Relaxed structures from a DFT study of rutile TiO2 with 2 Al for Ti and 1 O vacancy in 16 formula units; lowest arrangement found, (100) film at 0% biaxial strain

They can include metastable forms, forms that only their symmetry keeps from distorting, and reference structures, such as a clean host or a free molecule. Many lattices were held, and may come from another functional. Learned potentials proposed many of the starting structures, and made any amorphous part.

A crystal, started in the rutile structure (Al2Ti14O31), relaxed in PBEsol while clamped as a (100) film:
{"group": "Cm", "cell": {"a": 11.732, "b": 12.827, "c": 8.785, "beta": 131.88}, "sites": [["Al", "2a", 0.123, 0, 0.4887], ["Al", "2a", 0.3659, 0, 0.4887], ["O", "2a", 0.0892, 0.5, 0.7049], ["O", "2a", 0.1163, 0, 0.7052], ["O", "2a", 0.1495, 0, 0.2987], ["O", "2a", 0.3369, 0, 0.6734], ["O", "2a", 0.3404, 0.5, 0.68], ["O", "2a", 0.4059, 0, 0.3145], ["O", "2a", 0.4088, 0.5, 0.3141], ["O", "4b", 0.0951, 0.2468, 0.1906], ["O", "4b", 0.1227, 0.3509, 0.4932], ["O", "4b", 0.1227, 0.1505, 0.4946], ["O", "4b", 0.125, 0.0967, 0.9954], ["O", "4b", 0.1251, 0.4035, 0.0108], ["O", "4b", 0.15, 0.2499, 0.8002], ["O", "4b", 0.3454, 0.2501, 0.191], ["O", "4b", 0.3705, 0.4033, 0.9951], ["O", "4b", 0.3714, 0.3512, 0.4924], ["O", "4b", 0.3723, 0.1509, 0.4945], ["O", "4b", 0.3859, 0.0966, 0.0108], ["O", "4b", 0.4001, 0.2494, 0.8003], ["Ti", "2a", 0.0094, 0, 0.019], ["Ti", "2a", 0.1312, 0.5, 0.5477], ["Ti", "2a", 0.2614, 0.5, 0.0326], ["Ti", "2a", 0.2709, 0, 0.0325], ["Ti", "2a", 0.4171, 0.5, 0.5481], ["Ti", "2a", 0.4715, 0, 0.9432], ["Ti", "4b", 0.1179, 0.2481, 0.9951], ["Ti", "4b", 0.2413, 0.2455, 0.4933], ["Ti", "4b", 0.3686, 0.2518, 0.9958], ["Ti", "4b", 0.4915, 0.2499, 0.494]]}

A crystal, started in the rutile structure (Al2Ti14O31), relaxed in r2SCAN+rVV10 while clamped as a (100) film:
{"group": "Fmm2", "cell": {"a": 11.763, "b": 12.798, "c": 13.044}, "sites": [["Al", "8d", 0.1212, 0, 0.7566], ["O", "4a", 0, 0, 0.1607], ["O", "4a", 0, 0, 0.6645], ["O", "4a", 0, 0, 0.8515], ["O", "8b", 0.25, 0.25, 0.1012], ["O", "8b", 0.25, 0.25, 0.4059], ["O", "8c", 0, 0.2461, 0.906], ["O", "8c", 0, 0.2491, 0.6011], ["O", "8d", 0.2363, 0, 0.649], ["O", "8d", 0.2472, 0, 0.8441], ["O", "16e", 0.1195, 0.0966, 0.4952], ["O", "16e", 0.1245, 0.149, 0.2552], ["O", "16e", 0.1248, 0.1505, 0.7538], ["O", "16e", 0.1271, 0.0968, 0.0039], ["Ti", "4a", 0, 0, 0.5293], ["Ti", "4a", 0, 0, 0.9918], ["Ti", "8b", 0.25, 0.25, 0.2549], ["Ti", "8c", 0, 0.2447, 0.7551], ["Ti", "8d", 0.1427, 0, 0.2274], ["Ti", "8d", 0.2454, 0, 0.485], ["Ti", "16e", 0.1248, 0.2482, 0.0039]]}

A crystal, started in the rutile structure (Al2Ti14O31), relaxed in LDA while clamped as a (100) film:
{"group": "Fmm2", "cell": {"a": 11.649, "b": 12.712, "c": 12.949}, "sites": [["Al", "8d", 0.1213, 0, 0.757], ["O", "4a", 0, 0, 0.1604], ["O", "4a", 0, 0, 0.6643], ["O", "4a", 0, 0, 0.8524], ["O", "8b", 0.25, 0.25, 0.1014], ["O", "8b", 0.25, 0.25, 0.4058], ["O", "8c", 0, 0.2465, 0.906], ["O", "8c", 0, 0.2494, 0.6014], ["O", "8d", 0.2359, 0, 0.6481], ["O", "8d", 0.2486, 0, 0.8441], ["O", "16e", 0.1195, 0.0969, 0.4955], ["O", "16e", 0.1244, 0.1489, 0.2549], ["O", "16e", 0.1249, 0.1506, 0.7541], ["O", "16e", 0.1273, 0.0969, 0.004], ["Ti", "4a", 0, 0, 0.5289], ["Ti", "4a", 0, 0, 0.993], ["Ti", "8b", 0.25, 0.25, 0.2543], ["Ti", "8c", 0, 0.2453, 0.7545], ["Ti", "8d", 0.143, 0, 0.2273], ["Ti", "8d", 0.2456, 0, 0.4857], ["Ti", "16e", 0.1248, 0.2485, 0.0036]]}
